Relaxed surfaces of BaSbO2I (Cmcm)

Miller indices refer to the conventional cell with roughly a = 6.1 Å, b = 14.7 Å, c = 5.7 Å. A slab's termination, or an adsorbate's site, needn't be the most stable one. Unless it was free, the lattice is the bulk crystal's, which may come from another functional.

A (010) slab (4 Ba, 4 I, 8 O and 4 Sb atoms), relaxed in r2SCAN+rVV10:
20
Lattice="5.6423 0 0 0 6.0302 0 0 0 30.0005" pbc="T T F"
I 1.411 0 8.071
Ba 4.232 0 9.953
Sb 1.411 3.015 10.551
O 2.833 1.741 11.455
O 5.631 1.741 11.455
O 2.833 4.289 11.455
O 5.631 4.289 11.455
Sb 4.232 3.015 12.372
Ba 1.411 0 12.961
I 4.232 0 14.997
I 1.411 3.015 15.003
Ba 4.232 3.015 17.039
Sb 1.411 0 17.629
O 0.012 1.274 18.546
O 2.809 1.274 18.546
O 0.012 4.756 18.546
O 2.809 4.756 18.546
Sb 4.232 0 19.449
Ba 1.411 3.015 20.048
I 4.232 3.015 21.93

A (130) slab (6 Ba, 6 I, 12 O and 6 Sb atoms), relaxed in r2SCAN+rVV10:
30
Lattice="5.6423 0 0 0 11.4985 0 0 0 25.1094" pbc="T T F"
I 1.411 4.944 7.675
Sb 1.411 0.81 8.105
O 0.038 10.755 8.212
O 2.783 10.755 8.212
Ba 1.411 8.589 8.332
Ba 4.232 3.716 9.448
O 2.825 1.437 9.534
O 5.639 1.437 9.534
Sb 4.232 11.319 9.563
I 4.232 7.299 9.807
O 2.826 4.111 11.743
O 5.637 4.111 11.743
I 1.411 9.635 11.672
Ba 1.411 1.805 11.805
Sb 1.411 5.666 11.861
Sb 4.232 4.543 13.249
Ba 4.232 8.404 13.304
I 4.232 0.574 13.438
O 0.005 6.098 13.367
O 2.816 6.098 13.367
I 1.411 2.91 15.302
Sb 1.411 10.388 15.546
O 0.004 8.772 15.575
O 2.817 8.772 15.575
Ba 1.411 6.493 15.662
Ba 4.232 1.62 16.777
O 2.859 10.953 16.898
O 5.604 10.953 16.898
Sb 4.232 9.399 17.004
I 4.232 5.265 17.435

A (010) slab (6 Ba, 6 I, 12 O and 6 Sb atoms), relaxed in r2SCAN+rVV10 with the first 12 atoms held:
30
Lattice="5.6423 0 0 0 6.0302 0 0 0 37.0995" pbc="T T F"
I 4.232 0 15.001
I 1.411 3.015 14.999
Ba 4.232 3.015 17.023
Sb 1.411 0 17.654
O 0 1.281 18.55
O 2.821 1.281 18.55
O 0 4.749 18.55
O 2.821 4.749 18.55
Sb 4.232 0 19.445
Ba 1.411 3.015 20.076
I 1.411 0 22.098
I 4.232 3.015 22.1
I 1.411 0 8.071
Ba 4.232 0 9.953
Sb 1.411 3.015 10.551
O 2.833 1.741 11.455
O 5.631 1.741 11.455
O 2.833 4.289 11.455
O 5.631 4.289 11.455
Sb 4.232 3.015 12.372
Ba 1.411 0 12.961
Ba 4.232 0 24.138
Sb 1.411 3.015 24.728
O 0.012 1.741 25.645
O 2.809 1.741 25.645
O 0.012 4.289 25.645
O 2.809 4.289 25.645
Sb 4.232 3.015 26.548
Ba 1.411 0 27.147
I 4.232 0 29.029
